Relaxed structures: C2/c Y2SiO5(10-1) on Pnma Ca2GeO4(101)

1 cell of Y2SiO5(10-1) on 1 of Ca2GeO4(101), with [010] along [010]; the film is strained by +1.0% and +0.1% in the plane and −0.2% along its normal. The learned potential PET-MAD placed the film on the substrate, for up to three pairs of terminations. DFT then relaxed up to 6 Å on each side of the interface, with the rest of the substrate held and the rest of the film rigid, and the same atoms of each slab alone.

The interface (32 Ca, 16 Ge, 144 O, 16 Si and 32 Y atoms), relaxed in r2SCAN+rVV10:
240
Lattice="6.7692 0 0 0 12.5038 0 0 0 51.84" pbc="T T F"
Ca 0.317 3.781 6.569
Ca 6.438 10.451 6.574
O 0.238 0.034 6.857
O 1.692 5.325 6.937
O 3.221 12.416 6.886
O 5.295 4.866 7.33
Ge 1.763 12.03 7.717
Ca 5.001 0.869 7.781
O 1.434 10.27 7.777
O 5.119 9.332 7.912
Ca 5.067 7.015 7.965
O 6.488 2.696 8.395
O 3.725 2.652 8.522
Ge 1.704 5.987 8.518
Ge 5.055 3.749 8.696
O 0.319 7.033 8.921
O 3.089 7.004 8.948
O 1.719 0.126 9.402
O 5.105 11.913 9.43
Ge 5.06 10.134 9.467
Ca 1.669 8.889 9.63
Ca 1.73 2.524 9.672
O 1.684 4.824 9.872
O 5.083 4.58 10.244
O 3.642 9.83 10.461
O 6.456 9.801 10.502
Ca 0.021 5.94 11.044
Ca 0.037 12.137 10.992
Ca 3.379 12.167 10.999
Ca 3.361 5.926 11.054
O 0.294 1.977 11.582
O 3.098 1.984 11.6
O 1.693 7.415 11.692
O 5.077 7.034 12.163
Ca 5.077 3.026 12.305
Ca 5.077 9.312 12.381
Ge 1.692 1.611 12.607
O 5.077 11.733 12.575
O 1.692 12.327 12.605
O 3.677 4.853 13.146
O 6.477 4.853 13.146
Ge 1.692 8.164 13.261
Ge 5.077 5.876 13.524
O 0.292 9.187 13.639
O 3.092 9.187 13.639
O 5.077 1.713 14.18
O 1.692 2.307 14.21
Ge 5.077 12.43 14.178
Ca 1.692 4.728 14.404
Ca 1.692 11.014 14.48
O 1.692 7.006 14.622
O 5.077 6.643 15.093
O 3.677 12.053 15.201
O 6.477 12.053 15.201
Ca 0 1.865 15.77
Ca 3.385 1.865 15.77
Ca 0 8.117 15.77
Ca 3.385 8.117 15.77
O 0.292 4.18 16.34
O 3.092 4.18 16.34
O 1.692 9.591 16.447
O 5.077 9.228 16.918
Ca 5.077 5.219 17.061
Ca 5.077 11.506 17.137
O 5.077 1.423 17.331
O 1.692 2.017 17.361
Ge 1.692 3.804 17.363
O 3.677 7.047 17.901
O 6.477 7.047 17.901
Ge 1.692 10.358 18.017
Ge 5.077 8.069 18.279
O 0.292 11.38 18.395
O 3.092 11.38 18.395
Ge 5.077 2.119 18.933
O 5.077 3.906 18.936
O 1.692 4.5 18.965
Ca 1.692 0.704 19.235
Ca 1.692 6.921 19.159
O 1.692 9.199 19.378
O 3.674 1.758 19.948
O 5.047 8.809 19.859
O 6.479 1.747 19.956
Ca 0.014 4.054 20.52
Ca 3.42 4.08 20.525
Ca 3.338 10.293 20.514
Ca 6.725 10.307 20.455
O 0.292 6.405 21.109
O 3.099 6.433 21.128
O 1.607 11.796 21.21
O 5.031 11.42 21.493
Ca 5.072 1.166 21.901
Ca 5.083 7.413 21.911
O 5.118 3.56 22.09
O 1.74 4.252 22.075
Ge 1.691 6.029 22.12
O 6.419 9.317 22.608
Ge 1.599 0.12 22.744
O 3.636 9.332 22.754
Ge 5.045 10.386 22.949
O 3.017 1.141 23.019
O 0.227 1.079 23.294
Ge 5.298 4.185 23.714
O 5.229 5.968 23.713
O 1.708 6.707 23.744
Ca 1.524 9.2 23.833
Ca 1.908 2.994 23.934
O 1.692 11.484 24.114
O 5.071 11.496 24.273
O 0.024 4.033 24.58
O 4.043 3.667 24.85
Ca 3.347 0.138 25.102
Ca 3.714 6.094 25.352
Y 0.374 6.094 25.529
Y 6.736 12.27 25.531
O 0.204 9.994 25.588
O 5.575 7.663 25.927
O 1.803 1.763 25.956
O 1.841 4.518 26.28
O 2.158 7.236 26.364
O 4.919 0.68 26.466
Si 5.982 9.113 26.556
Si 1.397 3.044 26.91
O 4.638 9.911 27.06
Y 4.453 2.727 27.211
O 6.646 2.908 27.439
Y 2.47 9.065 27.443
O 4.564 5.019 27.79
O 0.234 8.963 27.807
O 2.508 11.291 27.934
O 0.07 12.168 28.139
O 2.348 3.101 28.237
O 0.25 5.977 28.248
Y 2.412 5.61 28.371
Y 4.652 11.941 28.375
Si 5.674 5.386 28.968
Si 1.349 11.666 29.043
O 4.678 1.55 29.081
O 2.483 7.778 29.12
Y 0.183 2.035 29.599
Y 0.123 8.091 29.72
O 5.146 6.67 29.829
O 1.803 0.463 29.899
O 6.025 4.168 29.986
O 1.032 10.408 30.029
O 2.771 5.441 30.585
O 4.283 11.709 30.61
O 5.202 9.194 30.805
O 1.807 2.908 30.961
Y 3.579 1.408 31.052
Y 3.513 7.657 31.053
O 5.883 1.742 31.55
Si 2.464 4.239 31.611
O 1.211 7.992 31.55
Si 4.627 10.492 31.611
Y 6.066 3.902 32.296
Y 1.027 10.155 32.295
O 3.794 3.63 32.368
O 3.298 9.883 32.37
O 1.391 4.704 32.743
O 5.703 10.958 32.741
O 5.705 6.045 32.984
O 1.389 12.299 32.98
Y 6.066 0.599 33.427
O 3.793 0.87 33.353
Y 1.027 6.85 33.428
O 3.301 7.122 33.354
Si 2.464 0.261 34.111
Si 4.63 6.513 34.114
O 5.882 2.759 34.171
O 1.21 9.011 34.17
Y 3.578 3.094 34.669
Y 3.515 9.348 34.669
O 1.869 1.561 34.889
O 5.224 7.813 34.891
O 4.243 5.292 35.098
O 2.848 11.545 35.096
O 6.231 0.328 35.679
O 0.861 6.581 35.68
O 1.836 4.059 35.889
O 5.254 10.312 35.887
Y 0.129 2.525 36.108
Y 0.195 8.781 36.107
O 4.596 2.86 36.605
O 2.499 9.114 36.605
Si 1.242 5.36 36.666
Si 5.849 11.611 36.666
O 6.683 4.752 37.425
Y 4.412 5.023 37.35
O 0.41 11.002 37.423
Y 2.682 11.274 37.351
O 2.319 5.826 37.796
O 4.775 12.077 37.798
O 2.32 0.913 38.039
O 4.773 7.167 38.035
O 6.686 1.99 38.409
O 0.409 8.243 38.408
Y 4.411 1.719 38.483
Y 2.682 7.971 38.482
Si 1.245 1.381 39.169
O 4.595 3.88 39.225
Si 5.848 7.634 39.166
O 2.497 10.131 39.226
Y 0.131 4.217 39.724
Y 0.193 10.467 39.724
O 1.839 2.681 39.946
O 5.254 8.933 39.944
O 0.884 0.166 40.18
O 6.209 6.418 40.177
O 4.31 1.487 40.701
O 2.787 7.737 40.7
O 1.85 5.19 40.905
O 5.242 11.44 40.908
Y 3.57 3.67 41.129
Y 3.522 9.919 41.13
Si 4.642 0.246 41.663
O 5.972 3.942 41.711
Si 2.451 6.498 41.663
O 1.121 10.191 41.711
O 3.815 5.872 42.343
O 3.276 12.126 42.34
Y 6.091 6.139 42.497
Y 1.001 12.391 42.498
O 5.658 0.664 42.87
O 1.433 6.917 42.867
O 3.714 3.07 43.273
O 3.378 9.322 43.273
O 1.299 1.91 43.555
Y 5.99 2.885 43.57
O 5.793 8.162 43.552
Y 1.103 9.137 43.573
O 5.633 4.917 44.3
O 1.462 11.171 44.299
Si 2.637 2.425 44.386
Si 4.456 8.678 44.385
Y 3.551 5.36 44.553
Y 3.547 11.614 44.551
O 3.428 1.203 45.085
O 3.666 7.455 45.084
O 2.274 3.739 45.257
O 4.823 9.992 45.253

The strained slab of C2/c Y2SiO5(10-1) alone (80 O, 16 Si and 32 Y atoms), relaxed in r2SCAN+rVV10:
128
Lattice="6.7692 0 0 0 12.5038 0 0 0 33.6" pbc="T T F"
O 1.452 1.882 6.963
O 5.634 8.134 6.963
O 0.326 4.432 7.105
O 6.76 10.684 7.106
Y 0.14 0.266 7.618
Y 0.177 6.518 7.618
Si 1.07 3.196 7.826
Si 6.016 9.449 7.826
O 4.827 0.705 7.9
O 2.258 6.957 7.899
Y 4.461 2.73 8.621
Y 2.624 8.982 8.622
O 2.392 3.705 8.687
O 4.693 9.957 8.687
O 6.734 2.559 8.908
O 0.351 8.811 8.909
O 4.814 4.952 9.312
O 2.272 11.204 9.31
Y 2.707 5.743 9.698
Y 4.379 11.995 9.698
O 0.428 6.008 9.839
O 6.657 12.26 9.84
O 4.508 1.685 10.484
Si 5.832 5.377 10.514
O 2.579 7.936 10.485
Si 1.254 11.63 10.513
Y 0.13 1.958 11.056
Y 0.187 8.21 11.057
O 1.859 0.436 11.267
O 5.228 6.687 11.268
O 6.169 4.14 11.483
O 0.918 10.392 11.483
O 2.815 5.46 12.011
O 4.271 11.712 12.011
O 1.87 2.935 12.241
O 5.215 9.187 12.242
Y 3.576 1.411 12.462
Y 3.51 7.659 12.464
O 5.88 1.744 12.961
Si 2.461 4.241 13.021
O 1.208 7.994 12.961
Si 4.624 10.494 13.021
Y 6.064 3.905 13.707
Y 1.024 10.157 13.706
O 3.791 3.632 13.778
O 3.295 9.886 13.781
O 1.388 4.707 14.154
O 5.7 10.96 14.152
O 5.702 6.047 14.395
O 1.386 12.301 14.391
Y 6.063 0.601 14.838
O 3.79 0.873 14.763
Y 1.024 6.853 14.838
O 3.298 7.124 14.764
Si 2.461 0.264 15.522
Si 4.627 6.515 15.524
O 5.879 2.761 15.582
O 1.207 9.014 15.581
Y 3.575 3.097 16.08
Y 3.512 9.351 16.079
O 1.866 1.563 16.299
O 5.221 7.815 16.302
O 4.24 5.295 16.509
O 2.845 11.547 16.507
O 6.228 0.331 17.09
O 0.858 6.583 17.09
O 1.833 4.062 17.3
O 5.251 10.315 17.298
Y 0.126 2.528 17.519
Y 0.192 8.783 17.517
O 4.593 2.863 18.016
O 2.496 9.117 18.016
Si 1.24 5.363 18.076
Si 5.846 11.614 18.076
O 6.68 4.755 18.836
Y 4.409 5.026 18.761
O 0.407 11.005 18.834
Y 2.679 11.277 18.762
O 2.316 5.829 19.207
O 4.772 12.079 19.209
O 2.317 0.916 19.45
O 4.77 7.17 19.446
O 6.683 1.993 19.819
O 0.406 8.245 19.818
Y 4.408 1.722 19.893
Y 2.679 7.974 19.892
Si 1.242 1.384 20.579
O 4.592 3.883 20.636
Si 5.845 7.636 20.577
O 2.494 10.134 20.637
Y 0.128 4.22 21.134
Y 0.19 10.469 21.135
O 1.836 2.684 21.357
O 5.251 8.936 21.354
O 0.881 0.169 21.591
O 6.206 6.421 21.588
O 4.307 1.49 22.112
O 2.784 7.739 22.11
O 1.847 5.192 22.316
O 5.239 11.443 22.319
Y 3.567 3.672 22.539
Y 3.519 9.922 22.54
Si 4.639 0.248 23.074
O 5.969 3.944 23.121
Si 2.448 6.5 23.073
O 1.117 10.194 23.122
O 3.812 5.874 23.753
O 3.273 12.129 23.751
Y 6.088 6.142 23.907
Y 0.998 12.393 23.909
O 5.655 0.666 24.28
O 1.43 6.92 24.277
O 3.711 3.073 24.684
O 3.375 9.324 24.684
O 1.296 1.912 24.966
Y 5.987 2.887 24.981
O 5.79 8.165 24.963
Y 1.1 9.139 24.984
O 5.63 4.919 25.711
O 1.459 11.174 25.709
Si 2.634 2.428 25.797
Si 4.453 8.68 25.796
Y 3.548 5.362 25.963
Y 3.544 11.616 25.961
O 3.425 1.205 26.495
O 3.663 7.458 26.495
O 2.271 3.741 26.668
O 4.82 9.995 26.664

The interface (32 Ca, 16 Ge, 144 O, 16 Si and 32 Y atoms), relaxed in r2SCAN+rVV10:
240
Lattice="6.7692 0 0 0 12.5038 0 0 0 53.76" pbc="T T F"
Ca 0.317 3.781 7.456
Ca 6.438 10.451 7.46
O 0.238 0.034 7.744
O 1.692 5.325 7.824
O 3.221 12.416 7.773
O 5.295 4.866 8.216
Ge 1.763 12.03 8.604
Ca 5.001 0.869 8.668
O 1.434 10.27 8.663
O 5.119 9.332 8.798
Ca 5.067 7.015 8.852
O 6.488 2.696 9.282
O 3.725 2.652 9.409
Ge 1.704 5.987 9.405
Ge 5.055 3.749 9.583
O 0.319 7.033 9.808
O 3.089 7.004 9.835
O 1.719 0.126 10.289
O 5.105 11.913 10.317
Ge 5.06 10.134 10.354
Ca 1.669 8.889 10.517
Ca 1.73 2.524 10.559
O 1.684 4.824 10.759
O 5.083 4.58 11.131
O 3.642 9.83 11.348
O 6.456 9.801 11.388
Ca 0.021 5.94 11.931
Ca 3.361 5.926 11.941
Ca 0.037 12.137 11.879
Ca 3.379 12.167 11.886
O 0.294 1.977 12.469
O 3.098 1.984 12.487
O 1.693 7.415 12.579
O 5.077 7.034 13.05
Ca 5.077 3.026 13.192
Ca 5.077 9.312 13.268
Ge 1.692 1.611 13.494
O 5.077 11.733 13.462
O 1.692 12.327 13.492
O 3.677 4.853 14.032
O 6.477 4.853 14.032
Ge 1.692 8.164 14.148
Ge 5.077 5.876 14.41
O 0.292 9.187 14.526
O 3.092 9.187 14.526
O 5.077 1.713 15.067
O 1.692 2.307 15.096
Ge 5.077 12.43 15.065
Ca 1.692 4.728 15.291
Ca 1.692 11.014 15.367
O 1.692 7.006 15.509
O 5.077 6.643 15.98
O 3.677 12.053 16.088
O 6.477 12.053 16.088
Ca 0 1.865 16.657
Ca 3.385 1.865 16.657
Ca 0 8.117 16.657
Ca 3.385 8.117 16.657
O 0.292 4.18 17.227
O 3.092 4.18 17.227
O 1.692 9.591 17.334
O 5.077 9.228 17.805
Ca 5.077 5.219 17.948
Ca 5.077 11.506 18.024
O 5.077 1.423 18.218
O 1.692 2.017 18.247
Ge 1.692 3.804 18.25
O 3.677 7.047 18.788
O 6.477 7.047 18.788
Ge 1.692 10.358 18.904
Ge 5.077 8.069 19.166
O 0.292 11.38 19.282
O 3.092 11.38 19.282
Ge 5.077 2.119 19.82
O 5.077 3.906 19.823
O 1.692 4.5 19.852
Ca 1.692 6.921 20.046
Ca 1.692 0.704 20.122
O 1.692 9.199 20.265
O 5.093 8.851 20.717
O 6.476 1.728 20.826
O 3.7 1.748 20.912
Ca 0.029 4.035 21.33
Ca 0.021 10.334 21.433
Ca 3.346 10.29 21.37
Ca 3.463 4.079 21.47
O 0.268 6.326 21.803
O 3.082 6.305 21.891
O 1.75 11.577 22.524
Ca 5.06 7.242 22.628
O 4.997 11.357 22.597
O 1.708 4.186 22.928
Ge 1.633 5.979 22.863
Ca 4.853 1.069 23.04
O 5.414 4.081 23.135
O 3.573 8.996 23.243
O 6.437 9.079 23.368
Ge 4.965 9.979 23.702
O 0.117 0.892 23.935
Ge 1.515 12.357 24.111
O 1.516 6.75 24.373
Ca 0.994 2.812 24.542
O 2.833 1.002 24.602
Ca 1.631 8.982 24.625
Ge 5.286 4.745 24.778
O 4.806 6.447 24.981
O 3.854 3.838 25.291
O 4.781 10.185 25.378
O 1.557 11.206 25.481
O 6.745 4.501 25.737
Ca 2.718 5.751 25.93
O 5.091 1.032 26.434
Ca 3.683 11.707 26.475
O 2.816 7.938 26.558
Y 3.287 2.342 26.746
Y 4.976 8.381 26.691
O 0.373 8.702 26.808
O 0.917 2.123 26.854
Si 6.24 1.582 27.451
O 2.713 4.25 27.651
Si 1.628 8.068 27.664
O 4.939 10.349 27.773
Y 0.486 4.384 28.02
Y 0.372 10.785 28.017
O 5.546 2.92 28.133
O 1.268 6.636 28.328
O 6.544 0.399 28.521
O 1.965 9.252 28.702
O 2.47 11.843 28.752
O 4.574 7.943 28.941
O 3.295 1.821 29.015
O 5.537 5.443 29.171
Y 3.81 3.949 29.511
Y 3.878 10.104 29.571
Si 2.824 0.523 29.839
O 1.482 4.234 30.036
Si 4.954 6.751 29.957
O 6.324 10.533 30.044
Y 6.313 0.16 30.731
Y 1.348 6.378 30.698
O 3.644 6.131 30.756
O 4.022 12.324 30.752
O 1.663 0.926 30.916
O 6.041 7.24 31.067
O 6.019 2.293 31.437
O 1.714 8.501 31.46
O 3.618 3.375 31.805
O 4.128 9.62 31.83
Y 1.357 3.067 31.859
Y 6.423 9.357 31.869
Si 4.947 2.764 32.561
O 1.528 5.263 32.617
Si 2.781 9.017 32.558
O 6.199 11.514 32.618
Y 3.833 5.6 33.115
Y 3.895 11.85 33.116
O 5.541 4.064 33.338
O 2.187 10.316 33.336
O 4.561 1.544 33.545
O 3.165 7.796 33.543
O 1.178 2.833 34.127
O 6.548 9.083 34.126
O 2.154 0.311 34.336
O 5.572 6.564 34.334
Y 0.512 5.032 34.553
Y 0.446 11.281 34.555
Si 1.56 1.612 35.113
O 2.816 5.366 35.052
Si 6.166 7.863 35.112
O 4.913 11.616 35.052
Y 4.729 1.275 35.797
Y 2.999 7.526 35.798
O 0.231 1.004 35.872
O 0.727 7.254 35.87
O 2.636 2.078 36.243
O 5.093 8.328 36.245
O 5.091 3.419 36.482
O 2.638 9.669 36.486
Y 2.999 4.223 36.929
O 0.726 4.494 36.854
Y 4.729 10.474 36.93
O 0.234 10.746 36.855
Si 6.166 3.885 37.613
Si 1.562 10.137 37.616
O 4.912 0.132 37.672
O 2.815 6.383 37.673
Y 0.448 0.469 38.17
Y 0.511 6.718 38.171
O 5.571 5.185 38.391
O 2.157 11.437 38.393
O 6.55 2.665 38.598
O 1.176 8.916 38.6
O 3.163 3.952 39.181
O 4.563 10.205 39.182
O 2.187 1.432 39.389
O 5.538 7.683 39.391
Y 3.831 6.149 39.61
Y 3.897 12.405 39.608
O 6.201 0.234 40.107
O 1.528 6.484 40.107
Si 2.782 2.732 40.167
Si 4.945 8.984 40.168
O 4.112 2.122 40.925
Y 6.384 2.395 40.853
O 3.616 8.376 40.927
Y 1.345 8.647 40.852
O 1.712 3.209 41.286
O 6.016 9.462 41.285
O 6.082 4.544 41.61
O 1.645 10.797 41.607
O 3.69 5.667 41.909
O 4.038 11.917 41.91
Y 1.409 5.327 42.041
Y 6.319 11.579 42.041
O 6.168 1.254 42.712
Si 4.979 5.021 42.7
O 1.555 7.506 42.712
Si 2.747 11.274 42.697
Y 3.798 1.592 43.253
Y 3.928 7.845 43.253
O 4.503 3.774 43.604
O 5.546 6.24 43.611
O 3.214 10.027 43.606
O 2.176 12.496 43.603
O 2.01 2.571 44.273
O 1.295 5.175 44.323
O 5.715 8.824 44.269
O 6.438 11.425 44.325
Y 0.266 1.135 44.634
Y 0.688 7.385 44.633
O 4.868 1.534 45.165
Si 1.617 3.849 45.242
O 2.857 7.782 45.164
Si 6.107 10.099 45.241
Y 4.79 3.522 45.743
Y 2.934 9.767 45.745
O 0.204 3.283 45.881
O 0.749 9.527 45.883
O 2.801 4.122 46.296
O 4.922 10.372 46.293

The strained slab of C2/c Y2SiO5(10-1) alone (80 O, 16 Si and 32 Y atoms), relaxed in r2SCAN+rVV10:
128
Lattice="6.7692 0 0 0 12.5038 0 0 0 33.6" pbc="T T F"
O 4.903 1.377 6.875
O 2.82 7.627 6.873
O 0.733 2.205 7.274
O 0.22 8.453 7.274
Y 2.916 1.97 7.428
Y 4.807 8.221 7.428
Si 6.093 1.645 7.925
Si 1.63 7.895 7.924
O 2.843 3.959 8.002
O 4.882 10.211 8.001
Y 0.684 4.362 8.532
Y 0.271 10.614 8.531
O 6.42 0.318 8.84
O 1.307 6.57 8.841
O 5.706 2.926 8.892
O 2.019 9.179 8.887
O 5.542 5.52 9.528
O 2.182 11.771 9.532
O 3.204 1.737 9.57
O 4.518 7.989 9.569
Y 3.918 3.91 9.909
Y 3.807 10.162 9.909
Si 2.747 0.475 10.464
O 1.55 4.234 10.453
Si 4.978 6.728 10.462
O 6.174 10.486 10.452
Y 6.322 0.164 11.126
Y 1.405 6.416 11.125
O 3.686 6.072 11.238
O 4.041 12.324 11.239
O 1.65 0.935 11.566
O 6.076 7.187 11.563
O 6.026 2.281 11.88
O 1.702 8.534 11.876
O 3.623 3.368 12.229
O 4.104 9.62 12.228
Y 1.357 3.091 12.316
Y 6.37 9.343 12.315
Si 4.946 2.766 12.992
O 1.527 5.264 13.049
Si 2.781 9.018 12.989
O 6.199 11.515 13.049
Y 3.832 5.601 13.547
Y 3.895 11.851 13.548
O 5.541 4.066 13.769
O 2.186 10.317 13.767
O 4.56 1.545 13.976
O 3.165 7.798 13.975
O 1.178 2.834 14.558
O 6.547 9.085 14.557
O 2.153 0.312 14.768
O 5.571 6.565 14.765
Y 0.512 5.034 14.985
Y 0.446 11.282 14.986
Si 1.559 1.613 15.544
O 2.816 5.367 15.483
Si 6.166 7.864 15.544
O 4.912 11.617 15.484
Y 4.729 1.276 16.228
Y 2.999 7.527 16.229
O 0.231 1.005 16.303
O 0.727 7.255 16.301
O 2.635 2.079 16.675
O 5.092 8.33 16.677
O 5.09 3.42 16.914
O 2.637 9.67 16.917
O 0.726 4.496 17.286
O 0.233 10.747 17.287
Y 2.999 4.224 17.36
Y 4.728 10.476 17.361
Si 6.165 3.887 18.044
Si 1.562 10.138 18.047
O 4.912 0.133 18.104
O 2.814 6.384 18.104
Y 0.448 0.47 18.602
Y 0.51 6.72 18.603
O 5.571 5.186 18.822
O 2.156 11.438 18.824
O 6.549 2.666 19.03
O 1.176 8.918 19.032
O 3.163 3.953 19.612
O 4.562 10.206 19.613
O 2.187 1.434 19.82
O 5.538 7.685 19.823
Y 3.83 6.151 20.041
Y 3.896 12.406 20.04
O 6.2 0.236 20.538
O 1.528 6.486 20.539
Si 2.781 2.733 20.599
Si 4.944 8.986 20.599
Y 6.383 2.396 21.284
Y 1.344 8.649 21.283
O 4.111 2.124 21.356
O 3.615 8.378 21.358
O 1.711 3.21 21.717
O 6.016 9.463 21.716
O 6.081 4.546 22.041
O 1.644 10.798 22.038
O 3.69 5.668 22.341
O 4.038 11.919 22.342
Y 1.408 5.328 22.472
Y 6.319 11.581 22.473
O 6.167 1.255 23.144
Si 4.979 5.022 23.131
O 1.554 7.508 23.143
Si 2.746 11.275 23.129
Y 3.798 1.593 23.684
Y 3.927 7.847 23.684
O 4.503 3.776 24.036
O 5.545 6.241 24.043
O 3.214 10.029 24.038
O 2.175 12.497 24.034
O 2.009 2.572 24.705
O 5.714 8.825 24.7
O 1.294 5.176 24.755
O 6.437 11.426 24.757
Y 0.266 1.136 25.065
Y 0.687 7.386 25.064
O 4.868 1.535 25.596
O 2.856 7.784 25.596
Si 1.617 3.85 25.674
Si 6.107 10.1 25.673
Y 4.789 3.523 26.175
Y 2.933 9.768 26.177
O 0.203 3.284 26.313
O 0.749 9.528 26.314
O 2.8 4.123 26.727
O 4.922 10.373 26.724
